Relaxed structures from a DFT study of these cases:
- an O vacancy near the interface of amorphous Al2O3 on amorphous In3GaZn2O8
- an O vacancy with added H near the interface of amorphous Al2O3 on amorphous In3GaZn2O8

They can include metastable forms and reference structures, such as a clean host or a free molecule. Learned potentials proposed many of the starting structures, and made any amorphous part.

A periodic cell (Al52Ga10HIn30O157Zn20, charge +1), relaxed in r2SCAN:
270
Lattice="11 0 0 0 11 0 0 0 26.1985" pbc="T T T"
O 0.312 10.06 0.222
O 7.529 9.47 0.265
In 8.23 3.514 0.409
In 2.549 3.772 0.643
O 5.538 7.157 0.619
Zn 6.904 0.229 0.819
Zn 3.565 0.361 0.774
O 9.208 5.188 1.017
Ga 5.729 5.275 1.055
In 3.468 7.467 1.114
In 9.385 9.105 1.097
O 5.968 3.197 1.169
O 1.315 7.732 1.169
O 3.852 5.23 1.432
In 0.078 6.035 1.416
Zn 0.046 2.456 1.627
O 9.18 2.254 1.735
O 3.267 9.693 1.746
O 3.293 2.06 1.915
Zn 1.331 9.71 1.962
O 1.028 4.023 2.271
O 9.45 7.496 2.438
O 5.852 0.124 2.462
O 0.865 0.818 2.558
O 8.858 10.521 2.599
Zn 8.454 5.736 2.724
In 5.33 2.136 2.822
O 6.518 5.648 2.775
O 3.96 7.292 3.174
Zn 4.153 5.217 3.427
Ga 10.338 0.126 3.5
Ga 2.341 1.558 3.467
Zn 8.879 2.758 3.555
O 0.591 6.553 3.647
O 0.254 9.468 3.647
In 4.313 9.497 3.56
O 7.168 1.994 3.965
O 9.45 4.537 4.032
Ga 10.208 7.765 4.147
O 4.715 3.548 4.24
O 6.171 8.953 4.229
In 7.285 10.726 4.173
O 3.567 0.413 4.284
In 0.665 4.483 4.326
Zn 2.34 7.161 4.301
O 10.049 1.517 4.623
In 6.439 6.922 4.587
O 2.687 5.33 4.844
O 1.779 2.614 4.87
O 8.559 7.17 5.057
O 2.998 8.753 5.234
Zn 1.222 9.517 5.367
O 8.834 10.193 5.633
In 6.348 2.903 5.663
O 6.866 5.025 5.696
O 10.868 8.155 5.932
O 6.36 0.52 6.015
Zn 4.325 0.534 6.059
In 3.194 3.879 6.146
In 8.98 5.044 6.077
O 0.125 4.883 6.324
O 5.27 7.027 6.356
In 9.172 1.081 6.496
Zn 1.196 1.621 6.497
O 4.553 2.396 6.652
O 8.172 3.001 6.784
O 1.272 10.696 6.848
In 8.881 8.454 6.892
Zn 0.427 6.616 7.057
In 3.94 8.32 7.144
Zn 5.916 5.513 7.343
O 10.658 1.956 7.549
O 2.154 2.87 7.708
O 9.4 6.487 7.682
O 4.319 10.354 7.654
O 1.853 7.819 7.858
In 6.453 10.837 8.039
O 4.234 4.759 8.104
O 7.245 8.839 8.16
Ga 0.975 9.525 8.198
O 8.377 0.633 8.429
In 4.008 2.631 8.735
O 10.222 9.24 8.803
O 5.975 1.817 8.942
In 7.85 2.827 8.904
O 6.905 4.859 8.949
In 0.432 3.025 9.097
Zn 8.708 5.646 9.269
O 4.423 8.122 9.361
O 9.54 3.914 9.76
Zn 2.407 7.577 9.77
O 1.852 9.713 9.832
In 3.966 10.202 9.876
O 3.268 1.174 10.08
In 4.952 5.206 10.055
In 6.655 8.312 10.109
In 9.298 0.128 10.197
O 6.054 10.385 10.241
O 2.002 3.735 10.306
Ga 10.19 8.129 10.324
O 10.883 1.387 10.418
O 0.593 6.991 10.498
O 8.577 7.226 10.473
Zn 1.494 0.439 10.714
O 4.687 3.307 10.833
Zn 6.02 1.63 10.94
O 8.018 1.748 10.934
O 3.246 6.284 11.028
O 6.112 6.473 11.222
In 1.381 5.364 11.534
Ga 3.057 2.68 11.569
O 9.909 9.554 11.551
In 9.38 2.931 11.974
O 3.654 9.525 12.066
Zn 7.974 6.303 12.158
In 4.528 7.542 12.166
O 0.199 3.764 12.293
O 2.078 1.283 12.373
O 6.257 8.731 12.477
O 5.21 1.33 12.694
O 8.268 4.55 12.826
Zn 5.397 10.445 12.819
O 2.814 3.993 13.001
O 9.983 1.28 13.334
Ga 9.883 8.97 13.326
O 8.623 7.609 13.483
In 2.38 9.209 13.649
Ga 0.791 1.192 13.652
Al 1.165 3.92 13.736
O 0.53 8.211 13.753
O 0.922 5.594 13.912
O 3.594 7.214 13.961
Zn 4.015 5.019 14.104
Ga 5.787 2.2 14.181
O 5.726 4.07 14.215
Al 7.621 4.191 14.433
O 7.618 2.372 14.451
In 7.026 8.49 14.462
O 1.279 10.718 14.573
O 6.22 10.371 14.666
O 1.005 2.615 14.804
O 9.343 9.882 14.871
Al 0.611 6.89 14.969
In 9.105 1.11 15.267
H 9.199 3.979 15.502
O 7.378 5.679 15.473
O 3.07 9.229 15.647
O 5.204 1.593 15.884
O 10.163 7.178 15.944
Al 3.642 7.523 15.879
O 5.648 7.626 15.91
O 4.059 5.702 15.994
O 1.904 6.783 16.14
Al 6.067 0.061 16.258
Al 9.799 8.935 16.316
Al 1.857 10.404 16.272
O 2.939 3.465 16.376
Al 5.779 5.768 16.417
Al 8.643 6.433 16.509
Al 1.235 2.554 16.606
Al 2.341 5.115 16.718
O 8.136 8.235 16.725
O 7.763 0.319 16.775
O 10.396 1.957 16.769
O 2.086 1.028 16.859
O 0.303 9.65 16.942
Al 4.48 2.838 16.971
O 0.597 4.282 17.003
Al 9.764 3.592 17.259
O 5.725 4.122 17.257
O 5.453 9.813 17.366
Al 6.474 8.262 17.493
O 8.86 5.154 17.704
O 8.026 2.811 17.806
O 6.635 6.404 17.943
O 3.852 7.694 17.864
Al 7.238 4.325 18.179
O 2.586 10.162 18.189
Al 7.882 1.161 18.338
Al 4.085 9.347 18.383
O 4.194 1.958 18.451
O 2.496 5.276 18.461
Al 2.522 1.061 18.703
O 1.414 2.534 18.713
Al 0.821 9.579 18.682
Al 2.685 6.923 18.969
O 10.191 3.472 19.136
Al 1.042 4.339 19.072
O 6.439 0.562 19.178
O 1.307 7.965 19.171
O 6.765 8.535 19.242
O 9.298 0.83 19.348
O 10.127 9.072 19.269
O 0.009 5.747 19.447
O 0.793 0.189 19.512
Al 10.847 1.82 19.457
Al 7.163 6.802 19.712
O 7.429 4.71 19.9
Al 9.395 5.018 19.893
Al 10.628 7.421 19.919
Al 5.038 1.515 19.982
O 8.876 6.803 20.006
O 4.492 9.336 20.16
Al 6.336 9.978 20.321
Al 9.431 10.319 20.271
O 3.307 0.846 20.403
O 3.395 6.765 20.567
O 1.795 4.281 20.881
O 5.881 6.385 20.874
O 5.859 2.815 20.976
O 7.931 10.188 21.088
O 0.408 1.89 21.211
Al 6.08 4.623 21.333
Al 4.781 7.748 21.334
Al 0.92 0.185 21.432
O 5.521 0.348 21.401
O 2.024 9.805 21.538
Al 3.743 10.456 21.505
O 9.774 4.643 21.604
Al 2.886 5.47 21.64
O 0.089 7.432 21.633
O 10.38 10.397 21.726
O 6.13 8.772 21.984
Al 1.312 3.074 22.073
O 4.313 4.564 22.211
Al 6.461 1.666 22.316
Al 1.644 8.144 22.398
Al 0.047 5.746 22.51
O 3.571 8.281 22.596
O 8.123 2.276 22.689
Al 7.511 9.565 22.686
O 7.13 4.842 22.834
O 1.829 6.287 22.792
O 2.707 2.404 23.003
Al 8.767 4.077 22.955
O 0.571 4.025 23.313
O 3.925 10.904 23.311
O 0.958 0.414 23.419
Al 10.418 10.011 23.432
Al 4.09 3.384 23.517
O 8.944 8.903 23.492
O 6.977 0.078 23.578
O 5.535 2.369 23.698
O 9.775 5.878 23.773
Al 2.588 0.851 23.879
O 0.699 8.801 23.871
O 4.96 6.44 24.063
Al 6.503 5.756 24.237
Al 4.094 7.904 24.223
Al 8.501 1.507 24.272
Al 9.207 7.373 24.431
Al 5.359 10.802 24.365
O 9.788 0.321 24.579
O 9.287 3.352 24.598
O 7.506 7.109 24.847
O 5.337 9.095 24.829
Al 0.019 3.851 24.956
O 3.965 3.388 25.302
Al 0.474 0.608 25.382
O 2.77 8.037 25.359
O 2.291 0.616 25.559
Al 5.645 2.588 25.605
O 6.543 4.598 25.58
Al 0.974 8.4 25.633
O 7.418 1.78 25.669
O 10.222 7.75 25.822
Al 6.508 8.21 25.832
O 5.144 0.761 25.85
O 0.403 2.335 25.865
O 0.977 4.955 25.955

A periodic cell (Al52Ga10HIn30O157Zn20, charge +3), relaxed in r2SCAN:
270
Lattice="11 0 0 0 11 0 0 0 26.1985" pbc="T T T"
O 0.325 10.083 0.22
O 7.524 9.44 0.307
In 8.225 3.505 0.365
O 5.448 7.077 0.368
In 2.508 3.763 0.598
Zn 6.896 0.213 0.829
Zn 3.548 0.379 0.765
Ga 5.692 5.248 0.993
O 9.183 5.195 0.954
O 5.99 3.229 1.144
In 3.458 7.458 1.116
In 9.405 9.148 1.115
O 1.332 7.747 1.174
O 3.824 5.217 1.407
In 0.061 6.056 1.401
Zn 0.027 2.485 1.605
O 9.165 2.267 1.718
O 3.268 9.703 1.725
O 3.294 2.089 1.891
Zn 1.334 9.747 1.952
O 1.005 4.041 2.267
O 9.441 7.496 2.411
O 5.842 0.145 2.466
O 0.855 0.846 2.552
O 8.845 10.569 2.587
O 6.489 5.717 2.691
Zn 8.423 5.754 2.662
In 5.323 2.163 2.8
O 4.017 7.297 3.154
Ga 2.334 1.594 3.436
Zn 4.131 5.215 3.388
Ga 10.321 0.169 3.504
Zn 8.879 2.799 3.526
In 4.321 9.551 3.528
O 0.589 6.577 3.635
O 0.22 9.492 3.604
O 7.164 2.038 3.936
O 9.431 4.585 4
Ga 10.195 7.78 4.106
O 4.706 3.567 4.229
Zn 2.356 7.177 4.248
In 7.277 10.77 4.152
O 3.584 0.471 4.255
In 0.644 4.508 4.314
O 6.154 9.005 4.261
In 6.38 6.955 4.537
O 10.053 1.577 4.623
O 2.667 5.352 4.816
O 1.775 2.641 4.85
O 8.519 7.201 5.011
O 2.991 8.783 5.16
Zn 1.206 9.525 5.304
In 6.359 2.936 5.642
O 8.849 10.255 5.575
O 6.834 5.056 5.67
O 10.84 8.189 5.889
Zn 4.325 0.59 6.026
O 6.387 0.609 6.013
In 8.949 5.117 6.024
In 3.2 3.886 6.084
O 0.09 4.888 6.336
O 5.213 7.045 6.321
Zn 1.198 1.605 6.428
In 9.127 1.129 6.477
O 4.564 2.439 6.66
O 8.194 3.065 6.799
In 8.847 8.504 6.791
O 1.393 10.698 6.769
Zn 0.409 6.655 7.01
In 3.909 8.396 7.071
Zn 5.866 5.539 7.302
O 10.707 1.715 7.605
O 9.383 6.563 7.63
O 4.311 10.428 7.628
O 2.127 2.91 7.66
O 1.81 7.894 7.81
O 7.186 8.91 7.992
In 6.421 10.923 8.033
O 4.206 4.781 8.11
Ga 0.949 9.616 8.146
O 8.331 0.71 8.438
In 3.972 2.667 8.717
O 10.196 9.377 8.795
In 7.806 2.883 8.905
In 0.387 3.07 8.94
O 6.892 4.916 8.934
O 5.927 1.869 9.012
Zn 8.707 5.704 9.191
O 4.363 8.188 9.282
O 9.576 3.991 9.704
Zn 2.385 7.653 9.694
O 1.812 9.829 9.789
In 3.933 10.279 9.839
In 6.581 8.322 9.873
In 4.938 5.252 10.024
O 3.232 1.249 10.102
In 9.282 0.203 10.193
O 6.031 10.345 10.22
O 1.854 3.688 10.321
Ga 10.18 8.216 10.265
O 0.582 7.077 10.449
O 8.547 7.334 10.355
O 10.811 1.551 10.505
Zn 1.433 0.539 10.683
O 8.012 1.853 10.934
O 4.622 3.391 10.871
Zn 6.016 1.81 11.011
O 3.228 6.341 10.954
O 6.065 6.618 11.116
In 1.383 5.392 11.367
Ga 3.001 2.731 11.573
O 9.932 9.574 11.58
In 9.51 3.045 11.835
Zn 7.903 6.393 11.953
O 3.58 9.589 12.03
In 4.482 7.631 12.103
O 2.001 1.357 12.38
O 8.097 4.575 12.513
O 0.012 4.345 12.569
O 6.137 8.776 12.643
O 5.227 1.41 12.755
Zn 5.326 10.516 12.846
O 2.691 4.153 12.94
O 9.936 1.439 13.332
Ga 9.885 8.884 13.312
O 8.541 7.575 13.449
In 2.261 9.227 13.56
Ga 0.734 1.206 13.679
O 0.498 8.013 13.769
Al 1.159 4.035 13.856
O 3.479 7.206 13.866
O 5.61 4.138 14.106
Al 7.378 4.309 14.071
Zn 3.94 5.109 14.097
Ga 5.763 2.247 14.281
H 8.345 6.414 14.341
In 6.992 8.638 14.518
O 7.611 2.616 14.566
O 1.143 10.668 14.55
O 6.221 10.55 14.702
O 1.027 2.615 14.794
O 9.305 9.86 14.808
O 1.199 5.351 14.943
O 7.935 5.755 15.03
In 8.998 1.127 15.218
Al 0.635 6.969 15.233
O 3.134 9.335 15.496
Al 3.582 7.594 15.675
O 5.207 1.72 15.994
O 3.86 5.756 15.975
O 5.578 7.591 15.954
O 10.115 7.227 16.079
Al 6.015 0.135 16.334
Al 9.757 9 16.323
Al 1.847 10.371 16.262
O 1.926 7.17 16.384
O 2.841 3.485 16.454
Al 1.199 2.543 16.616
Al 2.138 5.187 16.614
Al 8.551 6.473 16.591
O 8.062 8.315 16.623
O 10.294 2.015 16.653
O 7.752 0.284 16.783
O 2.011 0.989 16.895
O 0.273 9.657 16.946
Al 4.357 2.895 17.096
Al 5.172 6.047 17.105
O 0.492 4.203 17.199
O 5.402 9.807 17.342
O 8.767 4.968 17.436
Al 9.756 3.479 17.501
O 5.515 4.284 17.495
Al 6.486 8.35 17.48
O 7.926 2.721 17.828
O 6.803 6.437 17.874
Al 7.199 4.264 18.15
O 4.149 7.464 18.056
O 2.587 10.007 18.103
Al 7.851 1.08 18.387
O 2.484 5.277 18.411
Al 4.111 9.258 18.424
O 4.12 1.902 18.509
Al 0.848 9.479 18.68
Al 2.464 0.986 18.758
O 1.35 2.467 18.785
Al 1.096 4.292 19.084
Al 2.772 6.842 19.101
O 6.394 0.49 19.18
O 1.375 7.879 19.234
O 6.82 8.532 19.215
O 9.308 0.719 19.326
O 10.055 3.352 19.28
O 10.163 8.967 19.277
O 0.818 0.112 19.508
O 10.978 5.627 19.482
Al 10.825 1.738 19.552
Al 7.205 6.83 19.723
O 7.485 4.622 19.864
Al 10.675 7.323 19.944
Al 4.982 1.398 20.021
Al 9.383 4.931 20.044
O 8.903 6.729 19.999
O 4.509 9.37 20.125
Al 9.431 10.212 20.273
Al 6.296 9.893 20.365
O 3.263 0.731 20.457
O 3.479 6.658 20.701
O 5.952 6.269 20.832
O 1.817 4.213 20.891
O 5.854 2.733 20.954
O 7.926 10.137 21.087
O 0.387 1.812 21.264
Al 6.118 4.515 21.284
Al 0.93 0.107 21.442
O 5.531 0.273 21.444
O 1.958 9.691 21.51
Al 3.707 10.246 21.548
O 9.758 4.617 21.733
Al 2.892 5.366 21.713
O 0.102 7.323 21.662
O 10.374 10.337 21.727
Al 4.918 7.418 21.761
O 6.193 8.677 21.97
Al 1.313 3.005 22.088
O 4.342 4.474 22.249
Al 6.456 1.587 22.284
Al 1.642 8.088 22.417
Al 0.095 5.698 22.607
O 3.585 8.395 22.595
O 8.117 2.169 22.663
Al 7.55 9.508 22.696
O 7.138 4.76 22.797
O 1.889 6.26 22.849
Al 8.704 3.891 22.941
O 2.706 2.317 22.98
O 0.637 3.996 23.325
O 3.916 10.851 23.341
O 0.953 0.333 23.419
Al 10.449 9.981 23.447
Al 4.093 3.26 23.502
O 8.978 8.855 23.511
O 7.033 0.026 23.609
O 5.1 6.665 23.553
O 5.532 2.24 23.691
Al 2.572 0.788 23.881
O 0.704 8.743 23.884
O 9.971 5.859 23.97
Al 6.501 5.762 24.136
Al 4.116 8.004 24.23
Al 8.432 1.369 24.263
Al 5.372 10.845 24.365
Al 9.258 7.344 24.483
O 9.788 0.289 24.59
O 9.254 3.333 24.572
O 7.522 7.074 24.809
O 5.387 9.125 24.822
Al 10.955 3.964 24.938
O 3.959 3.359 25.273
Al 0.45 0.65 25.398
O 2.795 8.017 25.351
O 6.43 4.59 25.464
O 2.267 0.662 25.567
Al 5.64 2.584 25.597
Al 0.984 8.401 25.648
O 7.403 1.76 25.667
O 0.375 2.397 25.843
Al 6.545 8.2 25.803
O 5.143 0.76 25.875
O 10.225 7.781 25.882
O 0.984 4.999 25.957

A periodic cell (Al52Ga10HIn30O157Zn20, charge +3), relaxed in r2SCAN:
270
Lattice="11 0 0 0 11 0 0 0 26.1985" pbc="T T T"
O 0.323 10.037 0.204
O 7.531 9.46 0.261
In 8.216 3.498 0.439
In 2.548 3.765 0.648
O 5.524 7.132 0.588
Zn 6.923 0.229 0.817
Zn 3.583 0.358 0.779
O 9.203 5.178 1.008
Ga 5.723 5.258 1.05
In 3.467 7.456 1.107
In 9.386 9.1 1.103
O 5.973 3.195 1.171
O 1.32 7.712 1.165
O 3.848 5.222 1.426
In 0.077 6.019 1.431
Zn 0.048 2.454 1.638
O 9.185 2.241 1.747
O 3.267 9.684 1.733
O 3.297 2.064 1.905
Zn 1.333 9.703 1.952
O 1.02 4.026 2.279
O 5.858 0.128 2.449
O 9.444 7.486 2.432
O 0.865 0.808 2.554
O 8.855 10.528 2.588
Zn 8.444 5.738 2.713
In 5.324 2.134 2.826
O 6.512 5.649 2.768
O 3.984 7.284 3.165
Ga 2.342 1.553 3.447
Zn 4.15 5.22 3.415
Ga 10.33 0.131 3.501
In 4.322 9.506 3.537
Zn 8.89 2.767 3.561
O 0.236 9.462 3.622
O 0.582 6.554 3.657
O 7.17 2.009 3.954
O 9.448 4.55 4.037
Ga 10.197 7.769 4.137
O 4.71 3.557 4.244
O 6.167 8.974 4.246
In 7.285 10.739 4.156
O 3.608 0.443 4.258
In 0.652 4.487 4.341
Zn 2.346 7.162 4.272
O 10.055 1.524 4.634
In 6.413 6.935 4.571
O 1.775 2.611 4.847
O 2.668 5.336 4.832
O 8.54 7.176 5.047
O 3.008 8.759 5.19
Zn 1.222 9.5 5.322
O 8.837 10.205 5.606
In 6.37 2.915 5.659
O 6.849 5.032 5.7
O 10.856 8.169 5.921
Zn 4.342 0.552 6.038
O 6.401 0.569 6.025
In 3.212 3.856 6.076
In 8.962 5.091 6.064
Zn 1.211 1.577 6.434
O 0.102 4.863 6.371
O 5.262 7.054 6.357
In 9.129 1.085 6.49
O 4.57 2.407 6.653
O 8.21 3.033 6.803
O 1.413 10.675 6.785
In 8.858 8.482 6.86
Zn 0.424 6.634 7.039
In 3.927 8.368 7.106
Zn 5.88 5.526 7.326
O 10.712 1.692 7.6
O 2.132 2.893 7.647
O 4.33 10.396 7.645
O 9.393 6.538 7.67
O 1.842 7.865 7.833
O 4.218 4.773 8.117
O 7.226 8.894 8.126
In 6.436 10.89 8.051
Ga 0.962 9.581 8.151
O 8.344 0.69 8.46
In 3.979 2.66 8.706
O 10.209 9.339 8.789
In 7.814 2.871 8.907
In 0.378 3.06 8.923
O 6.903 4.894 8.948
O 5.939 1.858 8.97
Zn 8.687 5.712 9.242
O 4.396 8.188 9.35
O 9.572 3.987 9.722
Zn 2.41 7.658 9.73
O 1.817 9.804 9.798
In 3.932 10.267 9.853
In 4.962 5.234 10.039
In 6.611 8.355 10.042
O 3.222 1.233 10.073
In 9.288 0.206 10.221
O 1.855 3.67 10.284
Ga 10.185 8.209 10.283
O 6.018 10.413 10.274
O 8.566 7.313 10.434
O 10.815 1.552 10.5
O 0.596 7.08 10.451
Zn 1.423 0.523 10.656
O 4.624 3.358 10.841
O 8.005 1.855 10.941
Zn 6.008 1.726 10.959
O 3.235 6.317 10.973
O 6.086 6.546 11.185
In 1.373 5.371 11.314
Ga 3.004 2.705 11.535
O 9.968 9.585 11.588
In 9.472 3.071 11.848
Zn 7.954 6.402 12.089
In 4.49 7.593 12.129
O 3.599 9.556 12.058
O 2.002 1.342 12.348
O 10.993 4.363 12.537
O 6.21 8.753 12.516
O 5.188 1.366 12.696
O 8.119 4.587 12.65
Zn 5.368 10.479 12.763
O 2.67 4.138 12.878
O 9.922 1.434 13.302
Ga 9.921 8.886 13.326
O 8.605 7.595 13.501
Ga 0.722 1.179 13.621
In 2.323 9.172 13.628
Al 1.15 4.028 13.797
O 0.528 8.006 13.815
O 3.508 7.245 13.938
Zn 3.849 5.171 14.013
O 5.494 4.096 14.069
Al 7.271 4.306 14.131
Ga 5.701 2.211 14.209
In 7.035 8.587 14.444
O 1.165 10.668 14.522
O 7.536 2.587 14.554
O 6.256 10.486 14.634
O 1.018 2.606 14.725
O 9.343 9.88 14.823
O 1.261 5.32 14.912
In 8.975 1.12 15.169
Al 0.65 6.921 15.239
O 7.322 5.625 15.354
O 3.081 9.314 15.607
O 5.143 1.619 15.898
O 3.979 5.743 15.948
Al 3.637 7.604 15.915
O 5.612 7.627 15.866
O 10.104 7.173 16.072
Al 1.796 10.408 16.238
Al 6.031 0.095 16.251
Al 5.714 5.76 16.335
Al 9.736 8.969 16.314
O 2.862 3.459 16.404
O 1.92 7.056 16.442
Al 1.185 2.554 16.514
Al 8.484 6.456 16.489
O 10.295 2.024 16.596
Al 2.256 5.161 16.569
O 8.045 8.297 16.631
O 7.74 0.329 16.753
O 1.974 1.022 16.875
O 0.253 9.659 16.945
Al 4.401 2.853 16.993
O 5.676 4.137 17.21
O 0.513 4.179 17.196
O 5.419 9.838 17.333
O 8.855 5.011 17.447
Al 9.761 3.452 17.487
Al 6.4 8.278 17.451
O 6.769 6.379 17.805
O 8.005 2.758 17.862
O 3.967 7.718 17.895
Al 7.219 4.295 18.087
O 2.554 10.145 18.187
H 10.782 5.816 18.282
Al 7.859 1.101 18.356
O 2.481 5.27 18.382
Al 4.084 9.386 18.403
O 4.159 1.94 18.461
Al 2.491 1.022 18.728
Al 0.8 9.564 18.683
O 1.383 2.455 18.846
Al 2.69 6.928 18.879
Al 1.172 4.228 19.058
O 6.412 0.508 19.17
O 10.955 5.721 19.236
O 1.26 7.925 19.158
O 6.751 8.493 19.196
O 10.127 3.419 19.278
O 10.088 9.06 19.273
O 9.296 0.809 19.352
O 0.76 0.135 19.583
Al 10.843 1.773 19.607
Al 7.16 6.774 19.656
O 7.438 4.701 19.816
O 8.895 6.733 19.941
Al 10.593 7.463 19.943
Al 5.026 1.482 19.993
Al 9.291 4.923 20.004
O 4.494 9.325 20.16
Al 6.331 9.939 20.331
Al 9.437 10.314 20.3
O 3.302 0.801 20.409
O 3.363 6.757 20.516
O 5.863 6.34 20.791
O 1.723 4.316 20.872
O 5.873 2.795 20.955
O 7.928 10.159 21.084
O 0.395 1.849 21.315
Al 6.035 4.595 21.334
Al 4.776 7.717 21.298
O 5.523 0.327 21.404
Al 0.923 0.134 21.515
O 2.024 9.753 21.543
Al 3.744 10.419 21.528
O 9.795 4.643 21.643
Al 2.876 5.484 21.622
O 0.108 7.327 21.602
O 10.375 10.347 21.761
O 6.148 8.72 21.938
Al 1.312 3.072 22.101
O 4.285 4.538 22.165
Al 6.467 1.643 22.328
Al 1.663 8.118 22.41
Al 0.073 5.723 22.591
O 3.593 8.258 22.575
O 8.128 2.277 22.697
Al 7.495 9.54 22.691
O 7.125 4.846 22.801
O 1.853 6.276 22.818
O 2.71 2.399 22.999
Al 8.759 4.083 22.999
O 0.585 4.03 23.34
O 3.926 10.888 23.318
O 0.989 0.363 23.441
Al 4.087 3.389 23.52
O 8.922 8.869 23.501
Al 10.393 9.967 23.471
O 6.963 0.06 23.562
O 5.536 2.383 23.683
O 9.753 5.855 23.793
Al 2.607 0.851 23.902
O 0.676 8.741 23.856
O 4.944 6.395 24.009
Al 6.491 5.737 24.232
Al 4.102 7.872 24.213
Al 8.528 1.52 24.286
Al 5.361 10.78 24.375
Al 9.188 7.349 24.461
O 9.796 0.31 24.58
O 9.294 3.338 24.609
O 5.35 9.064 24.804
O 7.489 7.083 24.852
Al 0.02 3.831 24.988
O 3.961 3.382 25.298
O 2.771 8.022 25.339
Al 0.487 0.59 25.395
O 2.302 0.627 25.576
Al 5.651 2.591 25.596
O 6.535 4.564 25.557
Al 0.975 8.371 25.633
O 7.424 1.772 25.666
O 5.15 0.758 25.84
O 10.216 7.739 25.83
Al 6.51 8.199 25.838
O 0.399 2.316 25.873
O 0.977 4.948 25.961
